Relaxed structures from a DFT study of CH2CHCHC adsorbed on Si-terminated C54-TiSi2(111)

They can include metastable forms and reference structures, such as a clean host or a free molecule. Learned potentials proposed many of the starting structures, and made any amorphous part.

A slab (C4H4Si48Ti24), relaxed in rev-vdW-DF2 with the first 30 atoms held:
80
Lattice="11.8869 0 0 -3.2621 11.4608 0 0 0 22.5" pbc="T T F"
Si 0.07 2.651 6
Si 6.014 2.651 6
Si 2.945 6.471 6
Si 8.889 6.471 6
Si -0.123 10.292 6
Si 5.82 10.292 6
Si 3.042 1.896 6.934
Si 8.986 1.896 6.934
Si -0.026 5.716 6.934
Si 5.917 5.716 6.934
Si 2.849 9.536 6.934
Si 8.792 9.536 6.934
Ti 5.072 0.384 7.256
Ti 11.016 0.384 7.256
Ti 2.004 4.204 7.256
Ti 7.947 4.204 7.256
Ti -1.065 8.024 7.256
Ti 4.879 8.024 7.256
Ti -0.968 3.448 8.19
Ti 4.975 3.448 8.19
Ti 1.907 7.269 8.19
Ti 7.85 7.269 8.19
Ti -1.162 11.089 8.19
Ti 4.782 11.089 8.19
Si 1.062 1.936 8.512
Si 7.005 1.936 8.512
Si 3.937 5.757 8.512
Si 9.88 5.757 8.512
Si 0.868 9.577 8.512
Si 6.812 9.577 8.512
Si 9.93 1.213 9.446
Si 3.819 8.844 9.44
Si 3.989 1.186 9.453
Si 0.924 5.027 9.464
Si 6.875 5.024 9.46
Si -2.125 8.872 9.467
Si 2.922 3.444 9.724
Si 8.858 3.445 9.726
Si 5.804 7.27 9.725
Si 2.718 11.078 9.723
Si 8.656 11.1 9.701
Si -0.163 7.273 9.754
Si -0.067 2.706 10.531
Si 5.885 2.682 10.537
Si 2.853 6.499 10.527
Si 8.778 6.544 10.494
Si 5.694 10.339 10.538
Si -0.251 10.358 10.7
Ti 1.96 1.2 11.059
Ti 7.931 1.172 11.113
Ti -1.085 4.999 11.127
Ti 4.875 4.982 11.13
Ti 1.83 8.786 11.055
Ti 7.733 8.832 11.11
Ti 4.936 0.412 11.903
Ti 10.871 0.429 11.868
Ti 1.876 4.245 11.899
Ti 7.794 4.24 11.902
Ti 4.746 8.079 11.88
Ti -1.105 8.096 12.062
Si 3.803 2.692 12.249
Si 9.765 2.733 12.239
Si 0.782 6.536 12.273
Si 6.688 6.567 12.263
Si 3.63 10.364 12.251
Si -2.269 10.455 12.32
Si 9.021 6.375 12.81
Si 0.229 2.568 12.881
Si 6.142 2.569 12.896
Si 3.132 6.361 12.878
Si 5.977 10.216 12.892
Si 0.68 10.005 13.35
C -1.174 9.724 13.593
C -1.345 8.545 14.379
H 2.026 8.138 14.579
C -0.156 7.828 14.652
C 1.08 8.68 14.704
H -2.313 8.212 14.764
H -0.205 6.867 15.177
H 1.116 9.191 15.688

A slab (C4H4Si48Ti24), relaxed in rev-vdW-DF2 with the first 30 atoms held:
80
Lattice="11.8869 0 0 -3.2621 11.4608 0 0 0 22.5" pbc="T T F"
Si 0.07 2.651 6
Si 6.014 2.651 6
Si 2.945 6.471 6
Si 8.889 6.471 6
Si -0.123 10.292 6
Si 5.82 10.292 6
Si 3.042 1.896 6.934
Si 8.986 1.896 6.934
Si -0.026 5.716 6.934
Si 5.917 5.716 6.934
Si 2.849 9.536 6.934
Si 8.792 9.536 6.934
Ti 5.072 0.384 7.256
Ti 11.016 0.384 7.256
Ti 2.004 4.204 7.256
Ti 7.947 4.204 7.256
Ti -1.065 8.024 7.256
Ti 4.879 8.024 7.256
Ti -0.968 3.448 8.19
Ti 4.975 3.448 8.19
Ti 1.907 7.269 8.19
Ti 7.85 7.269 8.19
Ti -1.162 11.089 8.19
Ti 4.782 11.089 8.19
Si 1.062 1.936 8.512
Si 7.005 1.936 8.512
Si 3.937 5.757 8.512
Si 9.88 5.757 8.512
Si 0.868 9.577 8.512
Si 6.812 9.577 8.512
Si 4.005 1.213 9.455
Si 9.951 1.2 9.451
Si 0.927 5.031 9.453
Si 6.886 5.03 9.466
Si -2.137 8.844 9.459
Si 3.791 8.848 9.452
Si 8.865 3.438 9.728
Si -0.145 7.273 9.72
Si 5.812 7.269 9.744
Si 2.723 11.096 9.726
Si 8.667 11.079 9.726
Si 2.939 3.468 9.759
Si -0.069 2.687 10.544
Si 8.78 6.516 10.54
Si 5.698 10.313 10.539
Si -0.251 10.351 10.533
Si 5.907 2.725 10.565
Si 2.82 6.547 10.625
Ti 1.979 1.182 11.114
Ti 7.947 1.162 11.088
Ti -1.066 5.011 11.138
Ti 1.772 8.848 11.073
Ti 7.751 8.813 11.129
Ti 4.884 5.024 11.261
Ti 10.876 0.425 11.891
Ti 4.968 0.467 11.909
Ti 1.83 4.241 11.923
Ti 7.824 4.264 11.9
Ti -1.153 8.07 11.899
Ti 4.729 8.066 11.873
Si 3.845 2.719 12.207
Si 0.933 6.591 12.25
Si 3.608 10.345 12.249
Si -2.298 10.372 12.249
Si 9.753 2.722 12.263
Si 6.703 6.574 12.316
Si 6.308 2.496 12.909
Si 0.204 2.567 12.912
Si 9.044 6.43 12.894
Si 5.95 10.235 12.9
Si 0.049 10.254 12.888
Si 3.24 6.18 13.116
C 3.644 4.287 13.236
C 3.972 4.125 14.67
H 4.253 3.131 15.037
C 3.502 6.497 14.986
H 4.249 7.292 15.171
H 2.551 6.86 15.416
C 3.92 5.169 15.524
H 4.173 5.049 16.581

A slab (C4H4Si48Ti24), relaxed in rev-vdW-DF2 with the first 30 atoms held:
80
Lattice="11.8869 0 0 -3.2621 11.4608 0 0 0 22.5" pbc="T T F"
Si 0.07 2.651 6
Si 6.014 2.651 6
Si 2.945 6.471 6
Si 8.889 6.471 6
Si -0.123 10.292 6
Si 5.82 10.292 6
Si 3.042 1.896 6.934
Si 8.986 1.896 6.934
Si -0.026 5.716 6.934
Si 5.917 5.716 6.934
Si 2.849 9.536 6.934
Si 8.792 9.536 6.934
Ti 5.072 0.384 7.256
Ti 11.016 0.384 7.256
Ti 2.004 4.204 7.256
Ti 7.947 4.204 7.256
Ti -1.065 8.024 7.256
Ti 4.879 8.024 7.256
Ti -0.968 3.448 8.19
Ti 4.975 3.448 8.19
Ti 1.907 7.269 8.19
Ti 7.85 7.269 8.19
Ti -1.162 11.089 8.19
Ti 4.782 11.089 8.19
Si 1.062 1.936 8.512
Si 7.005 1.936 8.512
Si 3.937 5.757 8.512
Si 9.88 5.757 8.512
Si 0.868 9.577 8.512
Si 6.812 9.577 8.512
Si 3.992 1.212 9.451
Si 9.953 1.206 9.457
Si 0.916 5.022 9.465
Si 6.886 5.038 9.456
Si -2.14 8.844 9.467
Si 3.793 8.858 9.471
Si 2.917 3.45 9.717
Si 8.865 3.446 9.736
Si -0.125 7.289 9.75
Si 5.782 7.269 9.747
Si 2.728 11.111 9.724
Si 8.675 11.09 9.738
Si -0.069 2.703 10.545
Si 5.895 2.707 10.539
Si 2.769 6.476 10.53
Si 8.773 6.521 10.533
Si -0.233 10.337 10.55
Si 5.69 10.343 10.531
Ti 1.988 1.185 11.122
Ti 7.952 1.209 11.105
Ti 4.86 5.009 11.11
Ti -1.074 5.023 11.171
Ti 1.859 8.837 11.199
Ti 7.742 8.822 11.151
Ti 10.878 0.443 11.902
Ti 4.92 0.456 11.888
Ti 1.877 4.259 11.875
Ti 7.798 4.279 11.894
Ti -1.19 8.062 11.905
Ti 4.6 8.057 11.939
Si 3.809 2.734 12.236
Si 3.648 10.511 12.236
Si 9.766 2.763 12.267
Si 6.617 6.553 12.29
Si -2.32 10.365 12.259
Si 1.076 6.704 12.362
Si 0.216 2.617 12.907
Si 6.146 2.61 12.901
Si 8.963 6.46 12.89
Si 0.009 10.242 12.912
Si 5.935 10.234 12.891
C 2.693 7.758 13.024
Si 3.414 5.944 13.177
C 2.808 8.281 14.401
H 2.479 9.303 14.625
C 3.715 6.081 15.061
H 4.76 5.848 15.332
C 3.332 7.497 15.379
H 3.088 5.358 15.615
H 3.439 7.878 16.4
